Relaxed structures from a DFT study of Ge (Fd-3m); under a constant hydrostatic tension of 2 GPa, in tension along [111]

They can include metastable forms, forms that only their symmetry keeps from distorting, and reference structures, such as a clean host or a free molecule. Many lattices were held, and may come from another functional.

The crystal (Ge), relaxed in r2SCAN with its tensile strain held at 1% and its other strains free, under a hydrostatic tension of 2 GPa:
{"group": "R-3m", "cell": {"a": 4.054, "c": 10.04}, "sites": [["Ge", "6c", 0, 0, 0.3754]]}

The crystal (Ge), relaxed in r2SCAN with its tensile strain held at 2.5% and its other strains free, under a hydrostatic tension of 2 GPa:
{"group": "R-3m", "cell": {"a": 4.048, "c": 10.189}, "sites": [["Ge", "6c", 0, 0, 0.1241]]}

The crystal (Ge), relaxed in r2SCAN with its tensile strain held at 5% and its other strains free, under a hydrostatic tension of 2 GPa:
{"group": "R-3m", "cell": {"a": 4.041, "c": 10.437}, "sites": [["Ge", "6c", 0, 0, 0.1235]]}

The crystal (Ge), relaxed in r2SCAN with its tensile strain held at 7.5% and its other strains free, under a hydrostatic tension of 2 GPa:
{"group": "R-3m", "cell": {"a": 4.036, "c": 10.686}, "sites": [["Ge", "6c", 0, 0, 0.3768]]}

The crystal (Ge), relaxed in r2SCAN with its tensile strain held at 10% and its other strains free, under a hydrostatic tension of 2 GPa:
{"group": "R-3m", "cell": {"a": 4.032, "c": 10.934}, "sites": [["Ge", "6c", 0, 0, 0.123]]}

The crystal (Ge), relaxed in r2SCAN with its tensile strain held at 12.5% and its other strains free, under a hydrostatic tension of 2 GPa:
{"group": "R-3m", "cell": {"a": 4.029, "c": 11.183}, "sites": [["Ge", "6c", 0, 0, 0.1232]]}

The crystal (Ge), relaxed in r2SCAN with its tensile strain held at 17.5% and its other strains free, under a hydrostatic tension of 2 GPa:
{"group": "R-3m", "cell": {"a": 4.024, "c": 11.68}, "sites": [["Ge", "6c", 0, 0, 0.3754]]}

The crystal (Ge), relaxed in r2SCAN with its tensile strain held at 20% and its other strains free, under a hydrostatic tension of 2 GPa:
{"group": "R-3m", "cell": {"a": 4.03, "c": 11.928}, "sites": [["Ge", "6c", 0, 0, 0.3726]]}

The crystal (Ge), relaxed in r2SCAN with its tensile strain held at 15% and its other strains free, under a hydrostatic tension of 2 GPa:
{"group": "R-3m", "cell": {"a": 4.025, "c": 11.431}, "sites": [["Ge", "6c", 0, 0, 0.1236]]}

The crystal (Ge), relaxed in r2SCAN with its tensile strain held at 16.05% and its other strains free, under a hydrostatic tension of 2 GPa:
{"group": "R-3m", "cell": {"a": 4.024, "c": 11.536}, "sites": [["Ge", "6c", 0, 0, 0.3761]]}

The crystal (Ge), relaxed in PBEsol with its tensile strain held at 1% and its other strains free, under a hydrostatic tension of 2 GPa:
{"group": "R-3m", "cell": {"a": 4.051, "c": 10.037}, "sites": [["Ge", "6c", 0, 0, 0.3755]]}

The crystal (Ge), relaxed in PBEsol with its tensile strain held at 2.5% and its other strains free, under a hydrostatic tension of 2 GPa:
{"group": "R-3m", "cell": {"a": 4.044, "c": 10.186}, "sites": [["Ge", "6c", 0, 0, 0.3761]]}

The crystal (Ge), relaxed in PBEsol with its tensile strain held at 5% and its other strains free, under a hydrostatic tension of 2 GPa:
{"group": "R-3m", "cell": {"a": 4.036, "c": 10.434}, "sites": [["Ge", "6c", 0, 0, 0.1232]]}

The crystal (Ge), relaxed in PBEsol with its tensile strain held at 7.5% and its other strains free, under a hydrostatic tension of 2 GPa:
{"group": "R-3m", "cell": {"a": 4.028, "c": 10.683}, "sites": [["Ge", "6c", 0, 0, 0.3772]]}

The crystal (Ge), relaxed in PBEsol with its tensile strain held at 10% and its other strains free, under a hydrostatic tension of 2 GPa:
{"group": "R-3m", "cell": {"a": 4.025, "c": 10.931}, "sites": [["Ge", "6c", 0, 0, 0.1225]]}

The crystal (Ge), relaxed in PBEsol with its tensile strain held at 12.5% and its other strains free, under a hydrostatic tension of 2 GPa:
{"group": "R-3m", "cell": {"a": 4.016, "c": 11.179}, "sites": [["Ge", "6c", 0, 0, 0.3777]]}

The crystal (Ge), relaxed in PBEsol with its tensile strain held at 15% and its other strains free, under a hydrostatic tension of 2 GPa:
{"group": "R-3m", "cell": {"a": 4.013, "c": 11.428}, "sites": [["Ge", "6c", 0, 0, 0.1225]]}

The crystal (Ge), relaxed in PBEsol with its tensile strain held at 20% and its other strains free, under a hydrostatic tension of 2 GPa:
{"group": "R-3m", "cell": {"a": 4.005, "c": 11.925}, "sites": [["Ge", "6c", 0, 0, 0.3753]]}

The crystal (Ge), relaxed in PBEsol with its tensile strain held at 17.5% and its other strains free, under a hydrostatic tension of 2 GPa:
{"group": "R-3m", "cell": {"a": 4.009, "c": 11.676}, "sites": [["Ge", "6c", 0, 0, 0.1235]]}

The crystal (Ge), relaxed in RPBE with its tensile strain held at 1% and its other strains free, under a hydrostatic tension of 2 GPa:
{"group": "R-3m", "cell": {"a": 4.166, "c": 10.32}, "sites": [["Ge", "6c", 0, 0, 0.1246]]}

The crystal (Ge), relaxed in RPBE with its tensile strain held at 2.5% and its other strains free, under a hydrostatic tension of 2 GPa:
{"group": "R-3m", "cell": {"a": 4.161, "c": 10.473}, "sites": [["Ge", "6c", 0, 0, 0.3759]]}

The crystal (Ge), relaxed in RPBE with its tensile strain held at 5% and its other strains free, under a hydrostatic tension of 2 GPa:
{"group": "R-3m", "cell": {"a": 4.157, "c": 10.728}, "sites": [["Ge", "6c", 0, 0, 0.3764]]}

The crystal (Ge), relaxed in RPBE with its tensile strain held at 7.5% and its other strains free, under a hydrostatic tension of 2 GPa:
{"group": "R-3m", "cell": {"a": 4.152, "c": 10.984}, "sites": [["Ge", "6c", 0, 0, 0.3768]]}

The crystal (Ge), relaxed in RPBE with its tensile strain held at 10% and its other strains free, under a hydrostatic tension of 2 GPa:
{"group": "R-3m", "cell": {"a": 4.149, "c": 11.239}, "sites": [["Ge", "6c", 0, 0, 0.3768]]}

The crystal (Ge), relaxed in RPBE with its tensile strain held at 12.5% and its other strains free, under a hydrostatic tension of 2 GPa:
{"group": "R-3m", "cell": {"a": 4.146, "c": 11.495}, "sites": [["Ge", "6c", 0, 0, 0.3766]]}

The crystal (Ge), relaxed in RPBE with its tensile strain held at 17.5% and its other strains free, under a hydrostatic tension of 2 GPa:
{"group": "R-3m", "cell": {"a": 4.148, "c": 12.005}, "sites": [["Ge", "6c", 0, 0, 0.3739]]}

The crystal (Ge), relaxed in RPBE with its tensile strain held at 16.25% and its other strains free, under a hydrostatic tension of 2 GPa:
{"group": "R-3m", "cell": {"a": 4.147, "c": 11.878}, "sites": [["Ge", "6c", 0, 0, 0.3748]]}

The crystal (Ge), relaxed in RPBE with its tensile strain held at 15% and its other strains free, under a hydrostatic tension of 2 GPa:
{"group": "R-3m", "cell": {"a": 4.145, "c": 11.75}, "sites": [["Ge", "6c", 0, 0, 0.1244]]}
